Relaxed crystal structures

Cu3SiO5 (Pmn21), relaxed in r2SCAN:
{"group": "Pmn2_1", "cell": {"a": 6.907, "b": 4.463, "c": 6.278}, "sites": [["Cu", "2a", 0, 0.0724, 0], ["Cu", "4b", 0.2353, 0.5499, 0.2021], ["Si", "2a", 0, 0.9452, 0.4901], ["O", "2a", 0, 0.1576, 0.7008], ["O", "2a", 0, 0.1663, 0.2892], ["O", "2a", 0, 0.6463, 0.032], ["O", "4b", 0.1898, 0.7232, 0.4797]]}

Cu3SiO5 (P21/m), relaxed in r2SCAN:
{"group": "P2_1/m", "cell": {"a": 8.646, "b": 6.142, "c": 3.789, "beta": 82.74}, "sites": [["Cu", "2a", 0, 0, 0], ["Cu", "2b", 0.5, 0, 0], ["Cu", "2e", 0.2096, 0.25, 0.3639], ["Si", "2e", 0.7123, 0.25, 0.457], ["O", "2e", 0.1397, 0.25, 0.8691], ["O", "2e", 0.8821, 0.25, 0.2183], ["O", "2e", 0.5529, 0.25, 0.2614], ["O", "4f", 0.6985, 0.0315, 0.7004]]}

Cu3SiO5 (Cmc21), relaxed in r2SCAN:
{"group": "Cmc2_1", "cell": {"a": 5.172, "b": 18.15, "c": 4.59}, "sites": [["Cu", "4a", 0, 0.1477, 0], ["Cu", "4a", 0, 0.2506, 0.4925], ["Cu", "4a", 0, 0.3462, 0.985], ["Si", "4a", 0, 0.4492, 0.3674], ["O", "4a", 0, 0.4691, 0.7118], ["O", "8b", 0.2403, 0.3987, 0.2614], ["O", "8b", 0.2468, 0.2012, 0.2406]]}

Cu3SiO5 (Pc), relaxed in r2SCAN:
{"group": "Pc", "cell": {"a": 4.634, "b": 35.315, "c": 5.169, "beta": 91.47}, "sites": [["Cu", "2a", 0.2494, 0.0249, -0.0016], ["Cu", "2a", 0.7468, 0.0249, 0.4986], ["Cu", "2a", 0.7468, 0.0747, -0.0012], ["Cu", "2a", 0.2494, 0.0747, 0.4986], ["Cu", "2a", 0.2494, 0.1244, -0.0009], ["Cu", "2a", 0.7467, 0.1244, 0.4993], ["Cu", "2a", 0.7472, 0.1743, -0.0004], ["Cu", "2a", 0.2493, 0.1742, 0.4995], ["Cu", "2a", 0.25, 0.2239, 0], ["Cu", "2a", 0.7459, 0.2241, 0.4996], ["Cu", "2a", 0.7578, 0.2755, -0.0017], ["Cu", "2a", 0.2453, 0.2724, 0.5012], ["Si", "2a", 0.6206, 0.3254, 0.4923], ["Si", "2a", 0.1248, 0.3768, 0.4563], ["Si", "2a", 0.1195, 0.4246, 0.9578], ["Si", "2a", 0.6194, 0.4759, 0.9607], ["O", "2a", 0.4981, 0.0011, 0.7485], ["O", "2a", -0.0018, 0.0486, 0.2486], ["O", "2a", -0.002, 0.0509, 0.7486], ["O", "2a", 0.4984, 0.0985, 0.2489], ["O", "2a", 0.4978, 0.1007, 0.7489], ["O", "2a", -0.0017, 0.1482, 0.2494], ["O", "2a", -0.0021, 0.1505, 0.7494], ["O", "2a", 0.4981, 0.198, 0.2497], ["O", "2a", 0.4978, 0.2002, 0.7497], ["O", "2a", -0.0024, 0.2475, 0.2476], ["O", "2a", -0.0014, 0.2496, 0.7517], ["O", "2a", 0.5174, 0.2973, 0.2592], ["O", "2a", 0.5214, 0.3007, 0.7388], ["O", "2a", 0.9611, 0.3363, 0.4915], ["O", "2a", 0.4633, 0.3666, 0.4764], ["O", "2a", 0.0381, 0.3945, 0.178], ["O", "2a", 0.0426, 0.4065, 0.6784], ["O", "2a", 0.456, 0.4356, 0.9869], ["O", "2a", 0.9561, 0.4647, 0.9865], ["O", "2a", 0.5401, 0.4945, 0.6839]]}

Cu3SiO5 (C2), relaxed in r2SCAN:
{"group": "C2", "cell": {"a": 70.663, "b": 5.157, "c": 4.616, "beta": 89.29}, "sites": [["Cu", "4c", 0.0125, -0.003, 0.749], ["Cu", "4c", 0.0125, 0.497, 0.2462], ["Cu", "4c", 0.0376, -0.003, 0.2415], ["Cu", "4c", 0.0376, 0.497, 0.7443], ["Cu", "4c", 0.0626, -0.0029, 0.7395], ["Cu", "4c", 0.0626, 0.4971, 0.2367], ["Cu", "4c", 0.0877, -0.0027, 0.2324], ["Cu", "4c", 0.0877, 0.4974, 0.7346], ["Cu", "4c", 0.1127, -0.0019, 0.7306], ["Cu", "4c", 0.1128, 0.4979, 0.2264], ["Cu", "4c", 0.1387, -0.0012, 0.2336], ["Cu", "4c", 0.1372, 0.5, 0.7216], ["Si", "4c", 0.1638, 0.4997, 0.0918], ["Si", "4c", 0.1895, 0.4633, 0.5923], ["Si", "4c", 0.2129, 0.9634, 0.4311], ["Si", "4c", 0.2382, 1.0338, 0.9263], ["O", "2a", 0, 0.247, 0], ["O", "2a", 0, 0.747, 0], ["O", "4c", 0.0251, 0.247, 0.4953], ["O", "4c", 0.0251, 0.747, 0.4952], ["O", "4c", 0.0501, 0.2471, -0.0095], ["O", "4c", 0.0501, 0.747, -0.0095], ["O", "4c", 0.0752, 0.2472, 0.486], ["O", "4c", 0.0752, 0.7472, 0.4855], ["O", "4c", 0.1002, 0.2476, -0.0186], ["O", "4c", 0.1002, 0.7476, -0.0195], ["O", "4c", 0.1251, 0.2466, 0.4775], ["O", "4c", 0.1251, 0.7506, 0.4754], ["O", "4c", 0.1503, 0.2607, -0.0057], ["O", "4c", 0.1507, 0.7413, -0.0094], ["O", "4c", 0.1692, 0.5056, 0.4327], ["O", "4c", 0.1845, 0.49, 0.9323], ["O", "4c", 0.1973, 0.1775, 0.5188], ["O", "4c", 0.2049, 0.6777, 0.4997], ["O", "4c", 0.2329, 1.0117, 0.5884], ["O", "4c", 0.2182, 0.9847, 0.0913], ["O", "4c", 0.2461, 0.3206, -0.0072]]}

Cu3SiO5 (Cmmm), relaxed in r2SCAN:
{"group": "Cmmm", "cell": {"a": 5.855, "b": 25.786, "c": 2.839}, "sites": [["Cu", "2a", 0, 0, 0], ["Cu", "2b", 0.5, 0, 0], ["Cu", "8q", 0.2477, 0.1001, 0.5], ["Si", "4i", 0, 0.1876, 0], ["O", "8p", 0.2527, 0.0495, 0], ["O", "8p", 0.2265, 0.1502, 0], ["O", "4j", 0, 0.2198, 0.5]]}

Cu3SiO5 (I-42m), relaxed in r2SCAN:
{"group": "I-42m", "cell": {"a": 12.873, "c": 5.087}, "sites": [["Cu", "8f", 0.3894, 0, 0], ["Cu", "16j", 0.13, 0.2779, 0.4517], ["Si", "8i", 0.1219, 0.1219, 0.9547], ["O", "8f", 0.1471, 0, 0], ["O", "8i", 0.1518, 0.1518, 0.656], ["O", "8i", 0.1885, 0.1885, 0.1674], ["O", "16j", 0.103, 0.3793, 0.7254]]}
